Relaxed point defects in CuInCd2S4 (I-42m)

Each is one defect in a periodic cell, named by the atoms that it adds and removes. Nearby atoms may have rearranged, and its site needn't be the most stable one. Unless it was free, the lattice is the bulk crystal's, which may come from another functional.

One S vacancy (Cd12Cu6In6S23, charge +2), relaxed in r2SCAN:
47
Lattice="2.8398 -8.5194 -5.7584 2.8398 8.5194 -5.7584 8.5194 -2.8398 5.7584" pbc="T T T"
Cd 5.611 -2.837 -8.759
Cd 8.809 -0.362 -8.254
Cd 5.343 3.133 -8.261
S 4.174 -4.16 -7.071
S 7.063 -1.599 -7.065
S 4.128 1.385 -7.071
In 6.115 -5.248 -6.118
Cu 8.504 -2.885 -5.753
Cu 2.874 -2.791 -5.734
In 5.68 -0.015 -5.718
In 11.395 -0.014 -5.682
In 5.671 5.703 -5.691
S 12.782 -4.182 -4.477
S 9.84 -1.503 -4.461
S 7.219 1.457 -4.474
S 4.176 -1.478 -4.397
S 4.178 4.159 -4.448
S 7.228 -4.147 -4.287
Cd 5.747 2.807 -2.964
Cd 11.272 -2.882 -2.907
Cd 8.523 -0.02 -2.868
Cd 2.828 0.06 -2.895
Cd 8.584 -5.753 -2.839
Cd 5.629 -2.792 -2.827
S 10.008 -9.969 -1.356
S 10.034 1.352 -1.368
S 7.005 4.333 -1.369
S 7.059 -7.035 -1.278
S 10.013 -4.356 -1.295
S 4.351 -4.319 -1.258
S 1.394 -1.347 -1.347
S 7.026 -1.336 -1.31
S 4.381 1.347 -1.321
Cu 10.997 5.316 -0.417
In 8.495 2.811 -0.067
Cu 5.712 -5.685 0.016
In 8.531 -2.826 -0.004
Cu 5.731 0.019 0.016
Cu 11.363 0.005 -0.042
S 10.076 -7.027 1.327
S 7.031 -4.319 1.303
S 4.327 -1.285 1.319
S 10.029 -1.323 1.298
S 7.057 1.345 1.323
Cd 8.51 -5.649 2.842
Cd 5.697 -2.848 2.849
Cd 8.559 -0.01 2.852

One S vacancy (Cd12Cu6In6S23, charge -2), relaxed in r2SCAN:
47
Lattice="2.8398 -8.5194 -5.7584 2.8398 8.5194 -5.7584 8.5194 -2.8398 5.7584" pbc="T T T"
Cd 5.741 -2.807 -8.606
S 4.176 -4.058 -7.147
S 7.243 -1.491 -7.063
S 4.212 1.511 -7.075
In 5.693 -0.031 -5.792
Cu 2.862 2.849 -5.777
Cu 2.839 -2.889 -5.695
Cu 8.48 -2.913 -5.739
In 5.259 -6.036 -5.643
S 7.117 -4.272 -4.482
S 7.192 1.483 -4.458
S 4.207 4.236 -4.461
S 12.835 -4.178 -4.436
S 4.215 -1.502 -4.419
S 9.883 -1.517 -4.424
Cd 5.27 -8.067 -2.876
Cd 3.334 -6.144 -2.923
Cd 8.482 -5.64 -2.896
Cd 5.741 -2.906 -2.903
Cd 8.499 -0.022 -2.886
Cd 2.944 0.071 -2.893
Cd 5.682 2.839 -2.907
Cd 11.359 -2.829 -2.812
S 10.034 -9.955 -1.372
S 1.394 -1.329 -1.384
S 4.405 1.371 -1.365
S 10.022 1.352 -1.353
S 7.041 4.372 -1.364
S 7.112 -7.027 -1.259
S 10.011 -4.355 -1.273
S 4.348 -4.291 -1.281
S 7.011 -1.347 -1.293
Cu 11.065 5.385 -0.342
Cu 5.726 -5.647 0.014
In 2.897 -2.768 0.024
In 8.522 -2.835 0.014
Cu 5.612 -0.003 0.019
In 8.506 2.852 -0.038
In 8.589 -8.495 0.078
S 10.022 -1.328 1.321
S 7.023 1.368 1.294
S 7.051 -4.309 1.405
S 4.158 -1.137 1.441
S 10.23 -7.213 1.47
Cd 8.64 -5.764 2.83
Cd 5.609 -2.705 2.829
Cd 8.586 0.111 2.867

One S vacancy (Cd12Cu6In6S23, charge +1, atomic moments summing to 0.6 μB), relaxed in r2SCAN:
47
Lattice="2.8398 -8.5194 -5.7584 2.8398 8.5194 -5.7584 8.5194 -2.8398 5.7584" pbc="T T T"
Cd 5.659 -2.92 -8.643
Cd 8.746 -0.19 -8.402
Cd 5.499 3.072 -8.396
S 7.123 -1.514 -7.099
S 4.18 1.431 -7.111
S 4.214 -4.214 -7.026
Cu 2.891 -2.816 -5.785
Cu 8.519 -2.848 -5.784
In 5.691 0.004 -5.722
In 11.387 -0.014 -5.718
In 5.672 5.7 -5.721
In 5.579 -5.795 -5.54
S 9.85 -1.495 -4.456
S 4.185 4.166 -4.467
S 7.204 -4.165 -4.44
S 12.837 -4.23 -4.431
S 4.189 -1.482 -4.423
S 7.173 1.515 -4.434
Cd 8.551 -5.647 -2.905
Cd 11.319 -2.872 -2.915
Cd 5.725 -2.817 -2.904
Cd 8.514 0.01 -2.888
Cd 2.895 0.07 -2.879
Cd 5.651 2.835 -2.86
S 10.019 -9.977 -1.363
S 1.392 -1.344 -1.367
S 10.033 1.355 -1.364
S 7.039 4.346 -1.363
S 7.076 -6.991 -1.294
S 4.383 -4.289 -1.291
S 10.025 -4.333 -1.312
S 7.043 -1.334 -1.326
S 4.323 1.377 -1.273
Cu 11.001 5.311 -0.39
Cu 5.699 -5.673 0.026
In 8.552 -2.808 -0.006
Cu 5.72 0.043 -0.036
Cu 11.367 -0.015 -0.049
In 8.504 2.818 -0.042
S 10.07 -7.022 1.306
S 7.047 -4.308 1.302
S 4.337 -1.285 1.296
S 10.039 -1.324 1.316
S 7.044 1.349 1.324
Cd 8.518 -5.66 2.839
Cd 5.692 -2.836 2.838
Cd 8.583 0.048 2.872

One S vacancy (Cd12Cu6In6S23, charge -1, atomic moments summing to 0.6 μB), relaxed in r2SCAN:
47
Lattice="2.8398 -8.5194 -5.7584 2.8398 8.5194 -5.7584 8.5194 -2.8398 5.7584" pbc="T T T"
Cd 5.728 -2.863 -8.572
S 4.214 -4.171 -7.058
S 7.222 -1.425 -7.121
S 4.277 1.536 -7.144
Cu 8.5 -2.827 -5.787
In 5.687 -0.002 -5.776
Cu 2.894 2.833 -5.807
Cu 2.854 -2.895 -5.699
In 5.454 -5.856 -5.471
S 7.189 -4.169 -4.442
S 12.817 -4.234 -4.395
S 4.206 -1.481 -4.415
S 9.88 -1.497 -4.434
S 7.175 1.509 -4.433
S 4.194 4.201 -4.446
Cd 5.327 -8.098 -2.99
Cd 3.316 -6.066 -3.038
Cd 8.524 -5.635 -2.874
Cd 5.72 -2.851 -2.868
Cd 8.5 -0.011 -2.885
Cd 2.906 0.066 -2.869
Cd 5.643 2.822 -2.855
Cd 11.364 -2.809 -2.829
S 10.025 -9.987 -1.378
S 1.369 -1.349 -1.373
S 10.025 1.345 -1.354
S 7.03 4.352 -1.352
S 7.073 -7.025 -1.306
S 4.343 -4.319 -1.312
S 10.043 -4.341 -1.275
S 7.016 -1.327 -1.278
S 4.31 1.39 -1.269
Cu 10.985 5.304 -0.353
In 8.56 -8.506 0.03
Cu 5.722 -5.651 0.012
In 2.866 -2.819 0.014
In 8.529 -2.835 0.013
Cu 5.607 -0.003 0.035
In 8.499 2.825 -0.034
S 10.046 -1.332 1.302
S 7.024 1.35 1.324
S 10.188 -7.206 1.421
S 7.054 -4.311 1.385
S 4.158 -1.193 1.413
Cd 8.616 -5.766 2.821
Cd 5.603 -2.748 2.827
Cd 8.6 0.067 2.867

One Cd vacancy (Cd11Cu6In6S24, charge -2), relaxed in r2SCAN:
47
Lattice="2.8398 -8.5194 -5.7584 2.8398 8.5194 -5.7584 8.5194 -2.8398 5.7584" pbc="T T T"
Cd 5.698 -2.815 -8.629
S 4.304 1.611 -7.154
S 4.197 -4.177 -7.097
S 7.167 -1.449 -7.081
Cu 8.511 -2.808 -5.763
In 5.615 0.071 -5.808
Cu 2.906 2.794 -5.791
Cu 2.894 -8.486 -5.714
In 5.599 -5.736 -5.695
S 7.154 -4.183 -4.458
S 4.071 -7.072 -4.368
S 12.841 -4.175 -4.427
S 4.198 -1.499 -4.446
S 9.895 -1.487 -4.446
S 7.181 1.483 -4.424
S 4.19 4.208 -4.426
Cd 5.584 -8.427 -2.941
Cd 8.492 -5.662 -2.876
Cd 2.836 -0.038 -2.875
Cd 8.527 -0.019 -2.885
Cd 5.673 2.833 -2.892
Cd 5.586 -2.945 -2.835
Cd 11.446 -2.724 -2.815
S 4.236 -4.447 -1.393
S 10.025 -4.309 -1.352
S 10.006 -10.022 -1.325
S 7.025 -7.036 -1.327
S 1.344 -1.376 -1.315
S 7.014 -1.378 -1.343
S 10.017 1.339 -1.319
S 4.317 1.354 -1.327
S 7.023 4.331 -1.325
In 2.907 -2.908 -0.068
In 8.584 -8.45 0.047
Cu 11.302 -5.708 0.035
Cu 5.646 -5.629 -0.03
In 8.517 -2.854 0.004
Cu 5.66 -0.024 -0.003
In 8.537 2.844 0.002
S 7.044 -4.355 1.346
S 4.297 -1.348 1.344
S 10.016 -1.347 1.324
S 7.018 1.349 1.318
S 10.119 -7.127 1.383
Cd 8.627 -5.774 2.828
Cd 5.682 -2.829 2.871
Cd 8.517 -0.003 2.895

One Cd vacancy (Cd11Cu6In6S24, charge -1, atomic moments summing to 0.8 μB), relaxed in r2SCAN:
47
Lattice="2.8398 -8.5194 -5.7584 2.8398 8.5194 -5.7584 8.5194 -2.8398 5.7584" pbc="T T T"
Cd 5.706 -2.805 -8.626
S 4.296 1.613 -7.153
S 4.196 -4.171 -7.102
S 7.166 -1.446 -7.069
Cu 8.516 -2.804 -5.756
In 5.61 0.071 -5.803
Cu 2.906 2.791 -5.782
Cu 2.897 -8.49 -5.731
In 5.609 -5.718 -5.706
S 7.155 -4.18 -4.454
S 4.085 -7.105 -4.397
S 12.839 -4.179 -4.429
S 4.197 -1.505 -4.437
S 9.897 -1.478 -4.445
S 7.167 1.492 -4.423
S 4.187 4.203 -4.419
Cd 5.592 -8.437 -2.916
Cd 8.505 -5.666 -2.896
Cd 2.843 -0.032 -2.874
Cd 8.52 -0.016 -2.889
Cd 5.668 2.833 -2.876
Cd 5.596 -2.945 -2.828
Cd 11.447 -2.723 -2.821
S 4.227 -4.453 -1.393
S 10.029 -4.318 -1.353
S 10.006 -10.018 -1.338
S 7.028 -7.02 -1.332
S 1.351 -1.374 -1.306
S 7.015 -1.377 -1.339
S 10.02 1.332 -1.326
S 4.314 1.351 -1.32
S 7.02 4.333 -1.322
In 8.579 -8.454 0.042
Cu 11.294 -5.712 0.032
Cu 5.644 -5.619 -0.03
In 2.908 -2.914 -0.043
In 8.519 -2.854 -0.002
Cu 5.657 -0.03 -0.007
In 8.532 2.84 -0.006
S 7.043 -4.354 1.347
S 10.018 -1.358 1.323
S 4.297 -1.342 1.344
S 7.023 1.341 1.309
S 10.117 -7.109 1.378
Cd 8.613 -5.769 2.844
Cd 5.666 -2.833 2.872
Cd 8.524 0.002 2.883

One In vacancy (Cd12Cu6In5S24, charge -3), relaxed in r2SCAN:
47
Lattice="2.8398 -8.5194 -5.7584 2.8398 8.5194 -5.7584 8.5194 -2.8398 5.7584" pbc="T T T"
Cu 5.672 -0.005 -11.472
Cd 5.791 -2.755 -8.538
Cd 8.418 -0.094 -8.547
Cd 5.601 2.777 -8.524
S 4.176 -4.19 -7.099
S 7.127 -1.44 -6.982
S 4.251 1.451 -6.984
In 5.672 -5.676 -5.764
Cu 8.481 -2.826 -5.833
Cu 2.891 2.812 -5.809
In 5.687 5.65 -5.76
Cu 2.862 -2.8 -5.704
In 11.309 -0.016 -5.725
Cu 8.511 2.815 -5.691
S 4.228 -1.435 -4.544
S 7.137 1.454 -4.53
S 4.191 -7.152 -4.412
S 7.169 -4.189 -4.44
S 12.833 -4.203 -4.393
S 9.856 -1.543 -4.424
S 4.166 4.205 -4.427
Cd 5.571 -2.748 -2.987
Cd 2.934 -0.098 -2.971
Cd 8.444 0.089 -2.993
Cd 5.759 2.753 -2.997
Cd 8.507 -5.67 -2.886
Cd 8.491 5.667 -2.893
Cd 11.448 -2.716 -2.78
S 7.05 -1.359 -1.368
S 4.316 1.366 -1.355
S 9.991 -10.02 -1.32
S 7.032 -7.031 -1.342
S 4.375 -4.313 -1.332
S 10.012 -4.336 -1.349
S 1.357 -1.333 -1.318
S 10.008 1.332 -1.331
S 7.018 4.306 -1.338
In 8.556 -2.81 -0.026
Cu 5.686 -0.003 -0.049
In 8.544 2.852 -0.017
S 10.013 -7.051 1.311
S 7.066 -4.305 1.318
S 4.327 -1.326 1.314
S 10.022 -1.332 1.337
S 7.03 1.347 1.308
Cd 8.539 -5.695 2.885
Cd 8.524 -0.008 2.882

One In vacancy (Cd12Cu6In5S24, charge -2, atomic moments summing to 0.8 μB), relaxed in r2SCAN:
47
Lattice="2.8398 -8.5194 -5.7584 2.8398 8.5194 -5.7584 8.5194 -2.8398 5.7584" pbc="T T T"
Cu 5.681 -0.003 -11.471
Cd 5.755 -2.776 -8.551
Cd 8.443 -0.075 -8.566
Cd 5.629 2.787 -8.539
S 4.169 -4.193 -7.092
S 7.164 -1.482 -7.019
S 4.223 1.494 -6.998
In 5.672 -5.681 -5.765
Cu 8.497 -2.826 -5.825
Cu 2.872 2.825 -5.8
In 5.687 5.658 -5.764
Cu 2.86 -2.799 -5.694
In 11.324 -0.011 -5.735
Cu 8.515 2.818 -5.69
S 4.228 -1.434 -4.553
S 7.143 1.462 -4.534
S 4.193 -7.155 -4.407
S 7.161 -4.189 -4.433
S 12.839 -4.196 -4.393
S 9.869 -1.536 -4.419
S 4.174 4.198 -4.419
Cd 5.571 -2.741 -2.983
Cd 2.929 -0.097 -2.972
Cd 8.439 0.081 -2.99
Cd 5.75 2.737 -2.983
Cd 8.513 -5.672 -2.889
Cd 8.496 5.676 -2.893
Cd 11.443 -2.737 -2.78
S 7.046 -1.355 -1.371
S 4.312 1.358 -1.354
S 9.995 -10.026 -1.316
S 7.035 -7.027 -1.338
S 4.375 -4.313 -1.33
S 10.009 -4.334 -1.346
S 1.357 -1.331 -1.317
S 10.005 1.333 -1.334
S 7.013 4.308 -1.335
Cu 5.681 -0.009 -0.053
In 8.542 -2.813 -0.03
In 8.54 2.85 0.005
S 10.02 -7.052 1.317
S 7.063 -4.311 1.329
S 4.329 -1.328 1.313
S 10.007 -1.333 1.342
S 7.022 1.341 1.304
Cd 8.551 -5.689 2.885
Cd 8.508 -0.005 2.889

One interstitial S atom (Cd12Cu6In6S25, charge -2), loosely relaxed in r2SCAN:
49
Lattice="2.8398 -8.5194 -5.7584 2.8398 8.5194 -5.7584 8.5194 -2.8398 5.7584" pbc="T T T"
Cd 5.647 2.718 -8.754
Cd 5.741 -2.917 -8.597
S 4.198 -4.256 -7.105
S 7.22 -1.498 -7.081
S 4.166 1.418 -7.142
In 5.597 5.58 -5.895
Cu 2.875 -2.854 -5.812
Cu 8.558 -2.875 -5.754
In 5.698 -0.01 -5.782
In 5.664 -5.737 -5.735
Cu 3.16 8.276 -5.559
Cu 8.219 3.092 -5.494
S 4.192 -1.507 -4.465
S 9.927 -1.49 -4.501
S 4.137 4.12 -4.49
S 7.209 -4.254 -4.443
S 12.945 -4.286 -4.396
S 4.378 -7.293 -4.299
S 7.03 1.506 -4.325
Cd 11.346 -2.927 -2.976
Cd 8.552 -0.019 -2.965
Cd 5.672 -2.907 -2.914
Cd 2.815 0.015 -2.928
Cd 8.396 -5.851 -2.794
Cd 5.626 2.947 -2.799
Cd 5.955 -8.442 -2.668
S 8.575 -8.434 -2.664
S 1.336 -1.438 -1.472
S 10.118 1.334 -1.496
S 4.244 -4.401 -1.444
S 9.996 -4.385 -1.379
S 7.037 -1.374 -1.422
S 4.305 1.34 -1.357
S 7.108 4.468 -1.438
S 10.395 -10.244 -0.973
S 6.771 -6.718 -0.861
In 8.576 -8.515 -0.188
In 8.666 2.93 -0.219
In 8.503 -2.864 -0.068
Cu 11.327 -0.058 -0.072
Cu 5.695 -0.027 -0.049
S 7.194 1.497 0.996
S 4.193 -1.481 1.086
S 10.061 -7.068 1.246
S 9.957 -1.35 1.278
S 6.952 -4.154 1.381
Cd 8.509 -5.676 2.65
Cd 8.372 -0.055 2.887
Cd 5.83 -2.527 2.968

One interstitial S atom (Cd12Cu6In6S25, charge -1, atomic moments summing to 0.8 μB), loosely relaxed in r2SCAN:
49
Lattice="2.8398 -8.5194 -5.7584 2.8398 8.5194 -5.7584 8.5194 -2.8398 5.7584" pbc="T T T"
Cd 5.657 2.733 -8.728
Cd 5.73 -2.909 -8.614
S 4.187 -4.247 -7.121
S 7.216 -1.506 -7.097
S 4.171 1.436 -7.135
In 5.62 5.61 -5.869
In 5.674 -5.72 -5.771
Cu 2.877 -2.854 -5.811
Cu 8.543 -2.88 -5.77
In 5.698 -0.018 -5.802
Cu 3.156 8.263 -5.575
Cu 8.232 3.091 -5.528
S 7.203 -4.248 -4.455
S 4.195 -1.503 -4.477
S 9.901 -1.509 -4.484
S 4.156 4.14 -4.492
S 12.917 -4.271 -4.411
S 7.069 1.489 -4.36
S 4.347 -7.259 -4.342
Cd 5.689 -2.885 -2.933
Cd 11.353 -2.916 -2.944
Cd 2.833 0.029 -2.948
Cd 8.548 -0.016 -2.935
Cd 8.441 -5.827 -2.837
Cd 5.641 2.924 -2.832
Cd 5.904 -8.477 -2.721
S 8.563 -8.442 -2.469
S 1.37 -1.43 -1.468
S 10.095 1.342 -1.463
S 4.251 -4.362 -1.441
S 9.999 -4.386 -1.375
S 7.033 -1.371 -1.409
S 4.32 1.34 -1.371
S 7.091 4.442 -1.431
S 10.398 -10.297 -1.047
S 6.738 -6.707 -0.967
In 8.623 2.909 -0.188
In 8.571 -8.543 -0.064
In 8.517 -2.857 -0.073
Cu 5.693 -0.02 -0.053
Cu 11.339 -0.035 -0.066
S 4.23 -1.446 1.127
S 7.153 1.461 1.056
S 10.061 -7.06 1.26
S 9.967 -1.338 1.269
S 6.977 -4.195 1.358
Cd 8.512 -5.683 2.7
Cd 5.794 -2.585 2.946
Cd 8.392 -0.055 2.88

One interstitial Cd atom (Cd13Cu6In6S24, charge +2), relaxed in r2SCAN:
49
Lattice="2.8398 -8.5194 -5.7584 2.8398 8.5194 -5.7584 8.5194 -2.8398 5.7584" pbc="T T T"
Cd 8.514 -0.027 -8.657
Cd 5.708 -2.826 -8.638
Cd 5.688 2.816 -8.615
S 4.279 -4.178 -7.051
S 7.145 -1.457 -7.084
S 4.136 1.537 -7.076
Cu 2.885 -2.887 -5.755
Cu 8.49 -2.792 -5.788
In 5.637 0.025 -5.796
In 11.366 -0.01 -5.757
Cu 8.485 2.801 -5.79
Cu 2.876 -8.478 -5.736
In 5.728 -5.713 -5.733
In 5.682 5.667 -5.747
S 7.213 -4.175 -4.458
S 4.148 -1.464 -4.464
S 9.886 -1.533 -4.464
S 7.104 1.525 -4.47
S 4.148 4.193 -4.453
S 4.209 -7.158 -4.424
S 12.907 -4.102 -4.388
Cd 8.502 0.008 -3.105
Cd 5.554 -2.949 -3.025
Cd 11.363 -2.804 -2.855
Cd 5.646 2.865 -2.91
Cd 8.378 -5.618 -2.78
Cd 2.975 -0.099 -2.722
S 10.089 -4.43 -1.368
S 7.068 -1.515 -1.4
S 9.958 1.5 -1.393
S 6.958 4.427 -1.399
S 9.988 -10.062 -1.307
S 6.998 -7.075 -1.31
S 4.336 -4.33 -1.325
S 1.335 -1.347 -1.293
S 4.412 1.36 -1.304
In 8.533 -3.14 0.002
Cu 5.724 0.022 0.031
Cd 8.523 -0.014 -0.002
Cu 11.315 0.013 0.013
In 8.504 3.163 -0.008
S 10.055 -7.065 1.304
S 4.346 -1.327 1.289
S 6.963 -4.435 1.352
S 9.99 -1.501 1.403
S 7.072 1.487 1.391
Cd 8.668 -5.62 2.789
Cd 5.676 -2.802 2.827
Cd 8.538 0.004 3.107

One interstitial In atom (Cd12Cu6In7S24, charge +3), loosely relaxed in r2SCAN:
49
Lattice="2.8398 -8.5194 -5.7584 2.8398 8.5194 -5.7584 8.5194 -2.8398 5.7584" pbc="T T T"
Cd 8.507 -0.037 -8.658
Cd 5.717 -2.817 -8.637
Cd 5.71 2.811 -8.602
S 7.137 -1.45 -7.077
S 4.123 1.557 -7.081
S 4.311 -4.158 -7.024
Cu 8.48 -2.781 -5.791
In 5.62 0.033 -5.812
In 11.371 -0.017 -5.758
Cu 8.497 2.798 -5.806
In 5.687 5.664 -5.754
Cu 2.875 -8.475 -5.727
In 5.735 -5.714 -5.707
Cu 2.883 -2.902 -5.74
S 9.9 -1.555 -4.474
S 4.121 -1.442 -4.466
S 7.081 1.552 -4.499
S 4.137 4.206 -4.462
S 4.211 -7.163 -4.422
S 7.23 -4.169 -4.448
S 12.916 -4.089 -4.373
Cd 8.492 0.012 -3.217
Cd 5.523 -2.958 -3.065
Cd 5.633 2.877 -2.922
Cd 8.346 -5.627 -2.771
Cd 11.363 -2.801 -2.841
Cd 2.996 -0.116 -2.675
S 10.104 -4.474 -1.389
S 7.147 -1.501 -1.368
S 9.872 1.484 -1.381
S 6.931 4.453 -1.422
S 9.976 -10.085 -1.302
S 6.998 -7.094 -1.311
S 4.359 -4.314 -1.326
S 1.32 -1.352 -1.287
S 4.427 1.374 -1.297
In 8.543 -3.24 0.008
Cu 5.721 0.026 0.035
In 8.526 -0.013 -0.005
Cu 11.312 0.03 0.007
In 8.495 3.259 -0.015
S 10.065 -7.089 1.308
S 4.345 -1.324 1.281
S 6.961 -4.472 1.376
S 9.921 -1.477 1.376
S 7.149 1.462 1.366
Cd 8.706 -5.634 2.785
Cd 5.676 -2.799 2.807
Cd 8.544 0.015 3.219

One interstitial In atom (Cd12Cu6In7S24, charge +1), loosely relaxed in r2SCAN:
49
Lattice="2.8398 -8.5194 -5.7584 2.8398 8.5194 -5.7584 8.5194 -2.8398 5.7584" pbc="T T T"
Cd 5.708 -2.553 -8.419
S 4.293 1.429 -7.19
S 4.218 -4.226 -6.994
S 7.269 -1.387 -6.969
Cu 2.972 2.717 -5.984
Cu 2.872 -2.851 -5.759
Cu 2.894 -8.495 -5.724
In 5.727 -5.706 -5.714
Cu 8.54 -2.83 -5.705
In 11.315 0.021 -5.687
In 5.693 0.05 -5.679
S 12.856 -4.077 -4.45
S 4.189 -1.487 -4.451
S 4.223 -7.184 -4.419
S 7.213 -4.198 -4.428
S 9.84 -1.48 -4.39
S 7.184 1.554 -4.422
S 4.291 4.266 -4.44
Cd 5.729 -8.481 -2.868
Cd 8.512 -5.714 -2.877
Cd 2.894 -5.637 -2.931
Cd 5.691 -2.848 -2.939
Cd 11.308 -2.843 -2.874
Cd 2.835 -0.046 -2.88
Cd 8.445 -0.016 -2.891
Cd 5.66 2.821 -2.87
S 4.365 -4.321 -1.366
S 4.305 1.336 -1.366
S 9.964 1.388 -1.426
S 6.954 4.395 -1.365
S 7.035 -7.011 -1.291
S 10.028 -4.386 -1.346
S 6.992 -1.371 -1.346
S 1.342 -1.342 -1.318
S 9.902 -10.096 -1.223
In 8.458 -2.928 -0.09
In 2.92 -2.794 -0.066
Cu 5.67 -5.654 -0.018
Cu 5.617 -0.019 -0.039
In 8.397 2.955 -0.039
S 10.023 -7.015 1.316
S 7.006 -4.35 1.322
S 9.957 -1.492 1.286
S 4.339 -1.324 1.325
S 6.911 1.3 1.267
In 10.138 1.215 1.468
Cd 8.557 -5.645 2.849
Cd 5.661 -2.85 2.833
Cd 8.255 -0.079 3.053

One interstitial In atom (Cd12Cu6In7S24, charge +2, atomic moments summing to 0.8 μB), loosely relaxed in r2SCAN:
49
Lattice="2.8398 -8.5194 -5.7584 2.8398 8.5194 -5.7584 8.5194 -2.8398 5.7584" pbc="T T T"
Cu 5.693 -0.062 -11.453
Cd 5.9 -2.608 -8.396
S 4.216 -4.231 -7.109
S 4.217 1.478 -7.135
S 7.295 -1.307 -6.939
Cu 2.869 -2.872 -5.802
In 5.704 -5.728 -5.735
Cu 8.499 -2.804 -5.662
In 11.294 0.028 -5.701
In 5.662 0.08 -5.669
S 4.192 -1.52 -4.472
S 4.168 -7.183 -4.436
S 12.844 -4.257 -4.445
S 7.185 -4.223 -4.436
S 9.868 -1.501 -4.374
S 7.199 1.555 -4.415
S 4.231 4.279 -4.429
Cd 5.732 -8.432 -2.895
Cd 8.556 -5.699 -2.9
Cd 2.866 -5.645 -2.896
Cd 5.687 -2.864 -2.914
Cd 11.364 -2.87 -2.882
Cd 2.887 -0.064 -2.868
Cd 8.46 -0.036 -2.895
Cd 5.628 2.792 -2.9
S 9.945 1.425 -1.397
S 6.85 4.473 -1.432
S 7.056 -6.982 -1.319
S 10.039 -4.364 -1.348
S 4.35 -4.328 -1.338
S 7.01 -1.373 -1.339
S 1.342 -1.341 -1.329
S 4.343 1.318 -1.329
S 9.852 -10.178 -1.172
Cu 11.389 -0.062 -0.154
In 8.326 3.033 -0.212
In 8.481 -2.913 -0.079
In 2.911 -2.779 -0.059
Cu 5.694 -5.651 -0.013
Cu 5.726 0.013 -0.002
S 10.039 -7.032 1.291
S 7.026 -4.343 1.325
S 9.958 -1.445 1.346
S 4.342 -1.281 1.302
S 7.083 1.326 1.28
In 10.021 1.32 1.5
Cd 8.588 -5.65 2.825
Cd 5.64 -2.836 2.782
Cd 8.296 -0.268 3.097

S in place of one Cu atom (Cd12Cu5In6S25, charge +3), loosely relaxed in r2SCAN:
48
Lattice="2.8398 -8.5194 -5.7584 2.8398 8.5194 -5.7584 8.5194 -2.8398 5.7584" pbc="T T T"
S 5.633 0.005 -11.139
Cd 8.625 -0.191 -8.551
Cd 5.503 2.976 -8.553
Cd 5.844 -2.948 -8.493
S 4.158 -4.226 -7.102
S 7.196 -1.5 -6.984
S 4.19 1.522 -7.009
In 5.702 -5.692 -5.851
Cu 8.495 2.809 -5.752
Cu 8.504 -2.877 -5.693
In 5.692 0.021 -5.701
Cu 2.854 2.877 -5.72
S 4.193 -1.533 -4.49
S 7.123 -4.24 -4.448
S 9.845 -1.471 -4.44
S 7.175 1.503 -4.391
S 4.22 4.197 -4.424
S 4.064 -7.295 -4.249
S 12.953 -4.077 -4.212
Cd 2.868 -0.009 -2.981
Cd 8.517 -5.689 -2.894
Cd 5.669 -2.829 -2.893
Cd 8.517 0.014 -2.852
Cd 5.696 2.841 -2.846
Cd 11.232 -2.665 -2.745
S 9.78 -9.799 -1.538
S 1.54 -1.535 -1.509
S 6.939 -6.977 -1.396
S 4.382 -4.4 -1.377
S 10.003 -4.341 -1.353
S 7.02 -1.347 -1.349
S 4.323 1.3 -1.347
S 10.071 1.365 -1.327
S 7.034 4.388 -1.313
Cu 11.373 -5.672 -0.072
In 8.51 2.825 -0.128
In 8.411 -8.437 -0.027
In 2.924 -2.911 -0.028
In 8.5 -2.841 -0.011
Cu 5.728 0.041 -0.03
S 10.011 -7.032 1.232
S 4.34 -1.32 1.243
S 7.008 -4.35 1.284
S 10.022 -1.346 1.283
S 7.048 1.409 1.268
Cd 8.517 -5.693 2.791
Cd 5.65 -2.857 2.782
Cd 8.521 0.008 2.784

S in place of one Cu atom (Cd12Cu5In6S25, charge +1), loosely relaxed in r2SCAN:
48
Lattice="2.8398 -8.5194 -5.7584 2.8398 8.5194 -5.7584 8.5194 -2.8398 5.7584" pbc="T T T"
Cd 5.647 -2.83 -8.706
Cd 8.505 -0.13 -8.642
Cd 5.494 2.887 -8.552
S 4.185 -4.142 -7.089
S 7.132 -1.518 -7.106
S 4.124 1.433 -7.068
In 5.81 -5.544 -5.888
Cu 2.838 -2.814 -5.755
Cu 8.514 -2.793 -5.76
In 5.687 -0.003 -5.758
Cu 8.541 2.792 -5.707
In 5.793 5.493 -5.689
In 11.191 0.111 -5.619
S 4.19 -7.026 -4.541
S 4.213 -1.513 -4.458
S 7.217 -4.156 -4.423
S 12.74 -4.248 -4.396
S 9.816 -1.495 -4.381
S 7.177 1.458 -4.411
S 4.177 4.119 -4.416
Cd 8.514 -5.703 -2.871
Cd 5.655 -2.864 -2.885
Cd 11.299 -2.925 -2.86
Cd 2.901 0.006 -2.921
Cd 5.716 2.83 -2.864
Cd 8.467 -0.023 -2.801
Cd 11.329 2.815 -2.806
Cd 8.544 5.648 -2.814
S 6.943 -7.043 -1.378
S 4.388 -4.468 -1.361
S 1.626 -1.574 -1.406
S 9.951 -9.721 -1.336
S 9.949 -4.369 -1.284
S 6.973 -1.398 -1.297
S 4.355 1.33 -1.329
S 9.982 1.322 -1.283
S 7.016 4.354 -1.306
S 0.413 0.593 -0.458
In 8.478 -2.864 0.026
Cu 5.636 -0.047 0.001
Cu 11.326 -0.04 0.027
In 8.472 2.823 0.03
S 9.989 -6.989 1.322
S 9.983 -1.391 1.345
S 6.948 1.322 1.294
S 7.015 -4.358 1.385
S 4.352 -1.407 1.353
Cd 8.595 0.139 2.771
